Relaxed structures: Mg3Al2Se6

One point defect at a time was put into Mg3Al2Se6: Al-on-Mg antisite; Se vacancy (site 1 of 4); Al interstitial. The perfect cell has 33 atoms. Its lattice was held, and the atoms relaxed.

Mg3Al2Se6 (R3), relaxed in r2SCAN (VASP):
{"group": "R3", "cell": {"a": 7.148, "c": 19.691}, "sites": [["Al", "3a", 0, 0, 0.495], ["Al", "3a", 0, 0, 0.8314], ["Mg", "9b", 0.0243, 0.3523, 0.6669], ["Se", "3a", 0, 0, 0.0536], ["Se", "3a", 0, 0, 0.3722], ["Se", "3a", 0, 0, 0.7095], ["Se", "9b", 0.0017, 0.3642, 0.2022]]}

Mg3Al2Se6 (R3), relaxed in PBEsol (VASP):
{"group": "R3", "cell": {"a": 7.125, "c": 19.566}, "sites": [["Al", "3a", 0, 0, 0.1688], ["Al", "3a", 0, 0, 0.5047], ["Mg", "9b", 0.005, 0.311, 0.9997], ["Se", "3a", 0, 0, 0.2917], ["Se", "3a", 0, 0, 0.6284], ["Se", "3a", 0, 0, 0.9421], ["Se", "9b", 0.0234, 0.3345, 0.1321]]}

A neutral Al-on-Mg antisite in Mg3Al2Se6 (R3), 33-atom cell, spin-polarized, relaxed in r2SCAN (VASP):
33
Lattice="-7.1483 0 0 3.5742 -6.1906 0 0 0 19.691" pbc="T T T"
Mg -1.085 -1.979 0.02
Mg -4.926 -0.02 0.04
Mg 2.449 -4.317 0.065
Se -0.006 -4.162 0.842
Se -3.567 -2.096 0.791
Se 0.002 -0.052 1.103
Al -0.032 -4.122 3.239
Al -3.595 -2.063 3.205
Se 2.253 -3.943 3.967
Se -1.337 -2.248 4.007
Se -4.585 -0.002 3.969
Mg -1.176 -5.984 6.534
Mg 2.114 -4.029 6.54
Mg -1.236 -2.146 6.602
Se 3.49 -6.098 7.293
Se -3.702 -1.991 7.354
Se -0.091 -4.066 7.641
Al 3.462 -6.028 9.702
Al -3.738 -1.922 9.746
Se -4.663 -4.005 10.548
Se -1.462 -1.67 10.462
Se -5.013 -0.061 10.557
Al -1.072 -2.12 12.933
Mg -4.547 -4.066 13.139
Mg -4.6 -0.183 13.125
Se 0.122 -4.19 14.007
Se -3.224 -2.109 14.008
Se -7.062 -0.111 14.005
Al 0.085 -4.26 16.412
Al 0.056 -0.103 16.434
Se -1.218 -6.16 17.145
Se -0.933 -2.183 17.139
Se 2.371 -4.371 17.164

A neutral Al-on-Mg antisite in Mg3Al2Se6 (R3), 33-atom cell, spin-polarized, relaxed in PBEsol (VASP) (doubtful):
33
Lattice="-7.1255 0 0 3.5627 -6.1708 0 0 0 19.5664" pbc="T T T"
Mg -1.083 -1.943 0.029
Se 0.012 -4.138 0.799
Se -3.573 -2.049 0.752
Se -3.552 -6.152 1.06
Al 0.005 -4.135 3.217
Al -3.573 -2.063 3.177
Se -1.267 -2.192 3.91
Se -4.818 -3.987 3.951
Se -4.596 -0.016 3.963
Mg 2.228 -4.069 6.548
Mg -1.109 -2.212 6.497
Mg -1.056 -6.032 6.558
Se -7.113 -0.001 7.309
Se -3.524 -2.049 7.403
Se 0.012 -4.085 7.657
Al -3.53 -6.162 9.74
Al -3.568 -2.078 9.812
Se -4.654 -4.131 10.477
Se -4.776 -0.086 10.476
Se -1.227 -1.969 10.57
Mg -4.663 -4.002 13.04
Al -1.363 -2.01 13.026
Mg -4.705 -0.107 13.041
Se -0.056 -4.011 13.786
Se -0.062 -0.074 13.85
Se -3.471 -2.037 14.082
Al -0.019 -4.119 16.254
Al -0.054 -0.036 16.323
Se -1.259 -6.112 16.881
Se 2.323 -4.164 16.904
Se -1.127 -2.106 16.999
Mg -1.354 -6.149 19.497
Mg 2.445 -4.254 19.514

A neutral Se vacancy (site 1 of 4) in Mg3Al2Se6 (R3), 33-atom cell, relaxed in r2SCAN (VASP):
32
Lattice="-7.1483 0 0 3.5742 -6.1906 0 0 0 19.691" pbc="T T T"
Se -3.574 -2.064 0.696
Se 0 -4.127 0.771
Se 0 0 0.993
Al -3.574 -2.064 3.132
Al 0 -4.127 3.193
Se -4.877 -3.908 3.983
Se -1.325 -2.27 3.983
Se -4.52 -0.013 3.983
Mg -1.071 -6.089 6.597
Mg 2.235 -4.073 6.597
Mg -1.164 -2.219 6.597
Se 0 0 7.387
Se -3.574 -2.064 7.55
Se 0 -4.127 7.658
Al 0 0 9.811
Al -3.574 -2.064 9.977
Se -4.5 -4.168 10.722
Se -1.288 -1.813 10.722
Se -4.934 -0.209 10.722
Mg -4.551 -4.185 13.339
Mg -1.248 -1.849 13.339
Mg -4.923 -0.157 13.339
Se 0 -4.127 13.821
Se -3.574 -2.064 14.21
Al 0 0 15.904
Al 0 -4.127 16.237
Se -1.365 -5.953 16.96
Se 2.264 -4.397 16.96
Se -0.899 -2.032 16.96
Mg -1.367 -6.16 19.575
Mg 2.444 -4.294 19.575
Mg -1.077 -1.927 19.575

A neutral Se vacancy (site 1 of 4) in Mg3Al2Se6 (R3), 33-atom cell, relaxed in PBEsol (VASP):
32
Lattice="-7.1255 0 0 3.5627 -6.1708 0 0 0 19.5664" pbc="T T T"
Se 0 -4.114 0.739
Se -3.563 -2.057 0.674
Se 0 0 1.056
Al -3.563 -2.057 3.114
Al 0 -4.114 3.167
Se -4.839 -3.941 3.94
Se -1.293 -2.22 3.94
Se -4.556 -0.01 3.94
Mg -1.056 -6.054 6.559
Mg 2.208 -4.058 6.559
Mg -1.153 -2.229 6.559
Se 0 0 7.324
Se -3.563 -2.057 7.499
Se 0 -4.114 7.688
Al 0 0 9.751
Al -3.563 -2.057 9.932
Se -4.538 -4.157 10.65
Se -1.256 -1.851 10.65
Se -4.894 -0.162 10.65
Mg -4.509 -4.191 13.272
Mg -1.242 -1.809 13.272
Mg -4.938 -0.171 13.272
Se 0 -4.114 13.704
Se -3.563 -2.057 14.18
Al 0 0 15.783
Al 0 -4.114 16.118
Se -1.344 -5.974 16.826
Se 2.283 -4.348 16.826
Se -0.939 -2.02 16.826
Mg -1.383 -6.142 19.446
Mg 2.448 -4.298 19.446
Mg -1.065 -1.902 19.446

A neutral Al interstitial in Mg3Al2Se6 (R3), 33-atom cell, spin-polarized, relaxed in r2SCAN (VASP):
34
Lattice="-7.1483 0 0 3.5742 -6.1906 0 0 0 19.691" pbc="T T T"
Mg 2.487 -4.361 0.026
Se -3.377 -2.302 0.689
Se -6.913 -0.179 0.845
Se 0.097 -4.328 0.951
Al -6.047 -0.81 3.094
Al -3.964 -2.249 3.182
Al -0.026 -3.921 3.375
Se -0.985 -1.787 3.902
Se 2.189 -4.401 3.961
Se -1.775 -5.142 4.424
Mg 2.34 -4.122 6.524
Mg -0.991 -2.177 6.503
Mg -1.022 -5.963 6.747
Se -3.463 -2.038 7.318
Se -3.509 -6.186 7.431
Se 0.161 -4.017 7.693
Al -3.489 -2.107 9.739
Al -7.086 -0.047 9.806
Se -4.792 -0.238 10.536
Se -4.459 -4.159 10.556
Se -1.236 -1.918 10.57
Mg -4.53 -4.068 13.121
Mg -1.262 -2.119 13.134
Mg -4.587 -0.256 13.109
Se 0.123 -4.216 13.853
Se -7.033 -0.085 13.938
Se -3.467 -2.147 14.239
Al 0.141 -4.242 16.254
Al -7.017 -0.114 16.325
Se -1.157 -6.104 17.04
Se 2.368 -4.48 17.135
Se -0.814 -2.195 17.075
Mg -0.953 -2.245 19.638
Mg -4.585 -0.201 19.575

A neutral Al interstitial in Mg3Al2Se6 (R3), 33-atom cell, spin-polarized, relaxed in PBEsol (VASP):
34
Lattice="-7.1255 0 0 3.5627 -6.1708 0 0 0 19.5664" pbc="T T T"
Mg -4.623 -4.32 0.058
Se -3.35 -2.264 0.766
Se 0.098 -4.299 0.932
Se -6.865 -0.169 0.857
Al -5.996 -0.814 3.114
Al -0.036 -3.865 3.344
Al -3.864 -2.227 3.291
Se -1.05 -1.737 3.849
Se 2.179 -4.412 3.913
Se -1.833 -5.044 4.406
Mg -0.998 -2.229 6.437
Mg 2.315 -4.144 6.478
Mg -1.011 -5.948 6.688
Se -3.463 -2.053 7.234
Se -7.064 -0.036 7.356
Se 0.159 -4.021 7.704
Al -3.487 -2.121 9.663
Al -7.07 -0.073 9.74
Se -4.756 -0.213 10.443
Se -4.507 -4.167 10.455
Se -1.217 -1.982 10.48
Mg -4.504 -4.04 13.021
Mg -4.561 -0.275 13.022
Mg -1.279 -2.115 13.053
Se 0.126 -4.203 13.746
Se -7.011 -0.083 13.829
Se -3.461 -2.147 14.215
Al 0.149 -4.219 16.153
Al -6.993 -0.103 16.225
Se -1.116 -6.134 16.893
Se -0.873 -2.178 16.939
Se 2.394 -4.408 17.028
Mg -4.552 -0.196 19.433
Mg -0.948 -2.213 19.506
